Relaxed point defects in Er6InAg2 (Immm)

Each is one defect in a periodic cell, named by the atoms that it adds and removes. Nearby atoms may have rearranged, and its site needn't be the most stable one. Unless it was free, the lattice is the bulk crystal's, which may come from another functional.

One Er vacancy (Ag12Er35In6), relaxed in r2SCAN:
53
Lattice="9.7202 0 0 0 0 10.2308 -24.3004 -14.574 -15.3461" pbc="T T T"
Er -14.479 -12.021 -12.11
Ag -13.119 -9.762 -10.262
Ag -15.961 -9.744 -10.254
Er -11.557 -12.571 -10.247
Er -17.612 -12.442 -10.181
In -9.747 -9.804 -10.239
Er -14.564 -11.753 -8.422
Er -11.653 -9.759 -7.764
Er -7.766 -9.741 -7.778
Er -19.47 -12.668 -6.973
Er -9.719 -6.952 -6.911
Ag -14.586 -9.71 -6.427
Er -16.398 -11.931 -5.098
Er -12.812 -11.86 -5.12
In -9.709 -9.798 -5.096
Er -6.624 -7.571 -5.085
Er -3.086 -7.527 -5.12
Ag -14.59 -9.762 -3.698
Er -9.692 -6.936 -3.303
Er -19.607 -12.701 -3.148
Er -2.906 -4.834 -2.662
Er -6.793 -4.816 -2.648
Er -11.67 -9.71 -2.478
Er -7.761 -9.829 -2.446
Er 4.83 -1.907 -1.858
Er -4.859 -7.624 -1.796
Ag -0.006 -4.865 -1.311
Er -11.484 -7.004 0.031
Er -7.946 -7.048 -0.005
In -4.849 -4.777 0.02
Er 1.768 -2.715 -0.004
Er -1.817 -2.644 0.017
Ag 3.224 -0.001 0.118
Ag 6.132 -0.001 0.079
In 0.179 -0.001 0.461
Ag -0.01 -4.813 1.418
Er -4.832 -7.639 1.812
Er 4.694 -1.874 1.967
Er 7.644 -0.001 2.497
Er -6.81 -4.865 2.638
Er -2.901 -4.746 2.669
Ag 2.085 -0.001 2.82
Er 0.101 -2.554 3.236
In -4.887 -4.772 5.107
Ag -1.38 -4.832 5.092
Ag 1.461 -4.814 5.084
Er 3.023 -2.004 5.1
Er -3.032 -2.133 5.166
In 9.676 -0.001 5.189
Ag 4.93 -0.001 6.132
Er 0.017 -2.822 6.925
Er 1.824 -0.001 7.856
Er 7.851 -0.001 7.914

One Ag vacancy (Ag11Er36In6), relaxed in r2SCAN:
53
Lattice="9.7202 0 0 0 0 10.2308 -24.3004 -14.574 -15.3461" pbc="T T T"
Er -14.58 -11.771 -11.991
Er -17.656 -12.39 -10.24
Er -11.505 -12.39 -10.24
Er -14.58 -11.776 -8.399
Er -11.657 -9.752 -7.747
Er -7.783 -9.752 -7.747
Er -19.44 -12.678 -7.042
Er -9.72 -6.922 -6.918
Ag -14.58 -9.728 -6.434
Er -16.395 -11.909 -5.103
Er -12.765 -11.909 -5.103
In -9.72 -9.792 -5.099
Er -6.661 -7.582 -5.093
Er -3.059 -7.582 -5.093
In -4.86 -4.907 -5.083
Ag -1.439 -4.884 -5.097
Ag 1.439 -4.884 -5.097
Ag -14.58 -9.747 -3.743
Er -9.72 -6.935 -3.27
Er -19.44 -12.699 -3.2
Er -6.797 -4.822 -2.631
Er -2.923 -4.822 -2.631
Er -11.642 -9.775 -2.445
Er -7.798 -9.775 -2.445
Er 4.86 -1.896 -1.927
Er -4.86 -7.652 -1.803
Ag 0 -4.846 -1.319
Ag -16.019 -9.69 0.019
Ag -13.142 -9.69 0.019
In -9.72 -9.667 0.032
Er -11.521 -6.992 0.022
Er -7.919 -6.992 0.022
In -4.86 -4.782 0.017
Er -1.815 -2.665 0.013
Er 1.815 -2.665 0.013
Ag 3.398 0 0.01
Ag 6.322 0 0.01
Ag 0 -4.827 1.372
Er -4.86 -7.639 1.846
Er 4.86 -1.875 1.915
Er 1.854 0 2.46
Er 7.866 0 2.46
Er -6.782 -4.799 2.67
Er -2.938 -4.799 2.67
Er 0 -2.803 3.355
Er -3.076 -2.184 5.106
Er 3.076 -2.184 5.106
In 0 0 5.125
Ag 4.86 0 5.948
Er 0 -2.798 6.947
Er 1.953 0 7.697
Er 7.767 0 7.697
In 0 0 10.128

One In vacancy (Ag12Er36In5), relaxed in r2SCAN:
53
Lattice="9.7202 0 0 0 0 10.2308 -24.3004 -14.574 -15.3461" pbc="T T T"
Er -14.58 -11.789 -12.048
Er -17.62 -12.508 -10.231
Er -11.54 -12.508 -10.231
In -9.72 -9.804 -10.231
Ag -16.013 -9.72 -10.231
Ag -13.147 -9.72 -10.231
Er -14.58 -11.789 -8.413
Er -11.672 -9.726 -7.778
Er -7.769 -9.726 -7.778
Er -19.44 -12.517 -6.927
Er -9.72 -6.948 -6.91
Ag -14.58 -9.689 -6.476
Er -16.327 -11.856 -5.115
Er -12.834 -11.856 -5.115
In -9.72 -9.724 -5.115
Er -6.633 -7.545 -5.115
Er -3.088 -7.545 -5.115
Ag -14.58 -9.689 -3.754
Er -19.44 -12.517 -3.304
Er -9.72 -6.948 -3.321
Er -6.811 -4.848 -2.663
Er -2.909 -4.848 -2.663
Er -11.672 -9.726 -2.453
Er -7.769 -9.726 -2.453
Er -4.86 -7.626 -1.794
Er 4.86 -2.057 -1.811
Ag 0 -4.885 -1.361
Er -11.493 -7.029 0
Er -7.948 -7.029 0
In -4.86 -4.85 0
Er -1.746 -2.718 0
Er 1.746 -2.718 0
Ag 3.462 0 0
Ag 6.258 0 0
Ag 0 -4.885 1.361
Er -4.86 -7.626 1.794
Er 4.86 -2.057 1.811
Er 1.823 0 2.284
Er 7.897 0 2.284
Er -6.811 -4.848 2.663
Er -2.909 -4.848 2.663
Er 0 -2.785 3.298
Ag 4.86 0 3.747
Ag -1.433 -4.854 5.115
Ag 1.433 -4.854 5.115
In -4.86 -4.77 5.115
Er -3.04 -2.066 5.115
Er 3.04 -2.066 5.115
In 0 0 5.115
Ag 4.86 0 6.484
Er 0 -2.785 6.933
Er 1.823 0 7.946
Er 7.897 0 7.946
